Relaxed structures from a DFT study of C2H2 adsorbed on Si(100)-(2×1), with one H on each dimer atom

They can include metastable forms and reference structures, such as a clean host or a free molecule. Learned potentials proposed many of the starting structures, and made any amorphous part.

A slab (C2H26Si56), relaxed in r2SCAN+rVV10 with the first 32 atoms held:
84
Lattice="10.8715 0 0 0 10.8715 0 0 0 31" pbc="T T F"
H 0.806 0.806 5.006
H 6.239 0.804 5
H 1.912 1.912 5.006
H 7.35 1.914 5
H 3.524 3.524 5.006
H 8.957 3.522 5
H 4.63 4.63 5.006
H 10.068 4.632 5
H 0.804 6.239 5
H 6.242 6.242 5.006
H 7.348 7.348 5.006
H 1.914 7.35 5
H 3.522 8.957 5
H 8.959 8.959 5.006
H 4.632 10.068 5
H 10.066 10.066 5.006
Si 0 0 5.928
Si 5.436 0 5.928
Si 2.718 2.718 5.928
Si 8.154 2.718 5.928
Si 0 5.436 5.928
Si 5.436 5.436 5.928
Si 2.718 8.154 5.928
Si 8.154 8.154 5.928
Si 4.077 1.359 7.287
Si 9.513 1.359 7.287
Si 1.359 4.077 7.287
Si 6.795 4.077 7.287
Si 4.077 6.795 7.287
Si 9.513 6.795 7.287
Si 1.359 9.513 7.287
Si 6.795 9.513 7.287
Si 8.131 0.023 8.644
Si 5.458 2.695 8.644
Si 10.849 2.742 8.644
Si 8.178 5.413 8.644
Si 2.694 5.459 8.644
Si 0.024 8.13 8.644
Si 5.414 8.177 8.643
Si 2.741 10.849 8.644
Si 1.36 1.361 9.918
Si 4.075 4.076 9.918
Si 6.797 6.795 9.917
Si 9.512 9.51 9.918
Si 6.795 1.36 10.083
Si 9.515 4.079 10.086
Si 1.357 6.792 10.086
Si 4.076 9.512 10.083
Si 0 0 11.229
Si 2.715 2.721 11.237
Si 5.436 5.436 11.229
Si 8.157 8.15 11.237
Si 5.436 0 11.481
Si 8.156 2.72 11.482
Si 0 5.436 11.494
Si 2.716 8.152 11.482
Si 9.591 1.283 12.72
Si 4.002 1.434 12.722
Si 1.435 4.001 12.739
Si 6.719 4.155 12.72
Si 4.153 6.716 12.72
Si 9.437 6.871 12.738
Si 6.87 9.437 12.722
Si 1.281 9.588 12.72
Si 2.214 0.502 13.939
Si 0.51 2.201 13.945
Si 4.934 3.222 13.939
Si 3.234 4.926 13.945
Si 7.638 5.945 13.945
Si 5.938 7.649 13.939
Si 10.362 8.67 13.945
Si 8.658 10.369 13.939
H 2.59 0.121 15.333
H 0.135 2.553 15.344
H 5.314 2.845 15.333
H 2.882 5.302 15.344
H 7.991 5.569 15.344
H 5.558 8.025 15.334
H 10.737 8.317 15.344
H 8.281 10.75 15.333
H 9.704 4.251 16.946
C 10.452 5.006 16.936
C 0.423 5.858 16.931
H 1.171 6.613 16.933

A slab (C2H26Si56), relaxed in r2SCAN+rVV10 with the first 32 atoms held:
84
Lattice="10.8715 0 0 0 10.8715 0 0 0 31" pbc="T T F"
H 0.806 0.806 5.006
H 6.239 0.804 5
H 1.912 1.912 5.006
H 7.35 1.914 5
H 3.524 3.524 5.006
H 8.957 3.522 5
H 4.63 4.63 5.006
H 10.068 4.632 5
H 0.804 6.239 5
H 6.242 6.242 5.006
H 7.348 7.348 5.006
H 1.914 7.35 5
H 3.522 8.957 5
H 8.959 8.959 5.006
H 4.632 10.068 5
H 10.066 10.066 5.006
Si 0 0 5.928
Si 5.436 0 5.928
Si 2.718 2.718 5.928
Si 8.154 2.718 5.928
Si 0 5.436 5.928
Si 5.436 5.436 5.928
Si 2.718 8.154 5.928
Si 8.154 8.154 5.928
Si 4.077 1.359 7.287
Si 9.513 1.359 7.287
Si 1.359 4.077 7.287
Si 6.795 4.077 7.287
Si 4.077 6.795 7.287
Si 9.513 6.795 7.287
Si 1.359 9.513 7.287
Si 6.795 9.513 7.287
Si 8.131 0.024 8.644
Si 5.46 2.695 8.643
Si 10.848 2.741 8.644
Si 8.177 5.412 8.643
Si 2.696 5.459 8.644
Si 0.024 8.131 8.644
Si 5.413 8.176 8.644
Si 2.74 10.849 8.644
Si 1.357 1.359 9.918
Si 4.079 4.077 9.917
Si 6.795 6.793 9.917
Si 9.513 9.515 9.917
Si 6.796 1.361 10.085
Si 9.511 4.075 10.085
Si 1.359 6.795 10.083
Si 4.077 9.513 10.083
Si 10.869 0.003 11.237
Si 2.718 2.718 11.229
Si 5.438 5.434 11.236
Si 8.154 8.154 11.229
Si 5.437 0 11.483
Si 8.154 2.718 11.491
Si 0 5.435 11.483
Si 2.718 8.154 11.484
Si 9.588 1.284 12.736
Si 3.999 1.435 12.721
Si 1.436 4 12.721
Si 6.719 4.152 12.735
Si 4.153 6.718 12.724
Si 9.436 6.872 12.721
Si 6.872 9.436 12.721
Si 1.282 9.589 12.724
Si 2.212 0.507 13.941
Si 0.512 2.213 13.945
Si 4.922 3.224 13.943
Si 3.223 4.93 13.941
Si 7.647 5.949 13.943
Si 5.942 7.649 13.941
Si 10.364 8.659 13.941
Si 8.659 10.359 13.945
H 2.592 0.13 15.336
H 0.152 2.6 15.339
H 5.282 2.837 15.338
H 2.844 5.306 15.336
H 8.034 5.589 15.339
H 5.566 8.028 15.336
H 10.742 8.279 15.336
H 8.272 10.72 15.34
H 7.047 3.809 17.047
C 7.801 3.062 17.107
C 8.65 2.22 17.181
H 9.403 1.474 17.253

A slab (C2H26Si56), relaxed in r2SCAN+rVV10 with the first 32 atoms held:
84
Lattice="10.8715 0 0 0 10.8715 0 0 0 31" pbc="T T F"
H 0.806 0.806 5.006
H 6.239 0.804 5
H 1.912 1.912 5.006
H 7.35 1.914 5
H 3.524 3.524 5.006
H 8.957 3.522 5
H 4.63 4.63 5.006
H 10.068 4.632 5
H 0.804 6.239 5
H 6.242 6.242 5.006
H 7.348 7.348 5.006
H 1.914 7.35 5
H 3.522 8.957 5
H 8.959 8.959 5.006
H 4.632 10.068 5
H 10.066 10.066 5.006
Si 0 0 5.928
Si 5.436 0 5.928
Si 2.718 2.718 5.928
Si 8.154 2.718 5.928
Si 0 5.436 5.928
Si 5.436 5.436 5.928
Si 2.718 8.154 5.928
Si 8.154 8.154 5.928
Si 4.077 1.359 7.287
Si 9.513 1.359 7.287
Si 1.359 4.077 7.287
Si 6.795 4.077 7.287
Si 4.077 6.795 7.287
Si 9.513 6.795 7.287
Si 1.359 9.513 7.287
Si 6.795 9.513 7.287
Si 8.132 0.023 8.644
Si 5.459 2.696 8.643
Si 10.848 2.741 8.644
Si 8.176 5.413 8.644
Si 2.694 5.461 8.643
Si 0.024 8.131 8.644
Si 5.413 8.177 8.644
Si 2.742 10.847 8.643
Si 1.359 1.357 9.916
Si 4.078 4.08 9.916
Si 6.794 6.795 9.919
Si 9.514 9.513 9.918
Si 6.795 1.359 10.083
Si 9.513 4.078 10.084
Si 1.36 6.797 10.086
Si 4.076 9.511 10.085
Si 0.002 -0.001 11.235
Si 2.718 2.719 11.226
Si 5.434 5.439 11.237
Si 8.155 8.154 11.233
Si 8.153 2.719 11.484
Si 0 5.438 11.485
Si 2.719 8.153 11.491
Si 5.437 10.869 11.483
Si 9.587 1.282 12.724
Si 4.004 1.439 12.715
Si 1.438 4.002 12.719
Si 6.719 4.155 12.725
Si 4.152 6.718 12.737
Si 9.437 6.874 12.727
Si 6.872 9.434 12.725
Si 1.281 9.587 12.732
Si 2.208 0.522 13.93
Si 0.502 2.219 13.937
Si 4.93 3.223 13.94
Si 3.224 4.921 13.947
Si 7.648 5.943 13.945
Si 8.659 10.365 13.945
Si 5.946 7.647 13.95
Si 10.361 8.662 13.953
H 2.591 0.177 15.333
H 0.133 2.593 15.335
H 5.307 2.838 15.333
H 2.841 5.277 15.342
H 8.027 5.563 15.339
H 5.58 8.029 15.345
H 10.736 8.284 15.347
H 8.279 10.747 15.337
H 2.862 9.024 16.156
C 2.752 8.182 16.797
C 2.623 7.24 17.527
H 2.51 6.401 18.17

A slab (C2H26Si56), relaxed in r2SCAN+rVV10 with the first 32 atoms held:
84
Lattice="10.8715 0 0 0 10.8715 0 0 0 31" pbc="T T F"
H 0.806 0.806 5.006
H 6.239 0.804 5
H 1.912 1.912 5.006
H 7.35 1.914 5
H 3.524 3.524 5.006
H 8.957 3.522 5
H 4.63 4.63 5.006
H 10.068 4.632 5
H 0.804 6.239 5
H 6.242 6.242 5.006
H 7.348 7.348 5.006
H 1.914 7.35 5
H 3.522 8.957 5
H 8.959 8.959 5.006
H 4.632 10.068 5
H 10.066 10.066 5.006
Si 0 0 5.928
Si 5.436 0 5.928
Si 2.718 2.718 5.928
Si 8.154 2.718 5.928
Si 0 5.436 5.928
Si 5.436 5.436 5.928
Si 2.718 8.154 5.928
Si 8.154 8.154 5.928
Si 4.077 1.359 7.287
Si 9.513 1.359 7.287
Si 1.359 4.077 7.287
Si 6.795 4.077 7.287
Si 4.077 6.795 7.287
Si 9.513 6.795 7.287
Si 1.359 9.513 7.287
Si 6.795 9.513 7.287
Si 8.131 0.023 8.644
Si 5.459 2.695 8.643
Si 10.849 2.741 8.643
Si 8.176 5.413 8.644
Si 2.694 5.461 8.643
Si 0.024 8.131 8.644
Si 5.412 8.177 8.644
Si 2.742 10.847 8.644
Si 1.358 1.356 9.916
Si 4.077 4.079 9.916
Si 6.794 6.795 9.918
Si 9.514 9.513 9.918
Si 6.795 1.359 10.084
Si 9.513 4.077 10.083
Si 1.361 6.797 10.085
Si 4.076 9.511 10.086
Si 2.719 2.717 11.226
Si 5.435 5.437 11.235
Si 8.154 8.155 11.232
Si 0.002 10.869 11.237
Si 8.154 2.717 11.483
Si -0.001 5.439 11.482
Si 2.717 8.155 11.492
Si 5.436 10.87 11.485
Si 9.589 1.282 12.724
Si 3.998 1.435 12.718
Si 1.433 3.998 12.715
Si 6.721 4.154 12.724
Si 4.156 6.72 12.733
Si 9.437 6.874 12.724
Si 6.872 9.435 12.726
Si 1.284 9.592 12.737
Si 2.211 0.517 13.947
Si 0.506 2.215 13.939
Si 4.934 3.218 13.938
Si 3.228 4.915 13.932
Si 7.65 5.943 13.944
Si 10.361 8.662 13.949
Si 8.659 10.366 13.945
Si 5.948 7.647 13.951
H 2.594 0.161 15.342
H 0.129 2.6 15.332
H 5.304 2.844 15.335
H 2.844 5.262 15.334
H 8.03 5.562 15.337
H 5.578 8.024 15.346
H 10.728 8.281 15.344
H 8.281 10.745 15.338
H 2.566 7.432 15.922
C 2.744 8.172 16.666
C 2.949 8.993 17.514
H 3.129 9.724 18.264
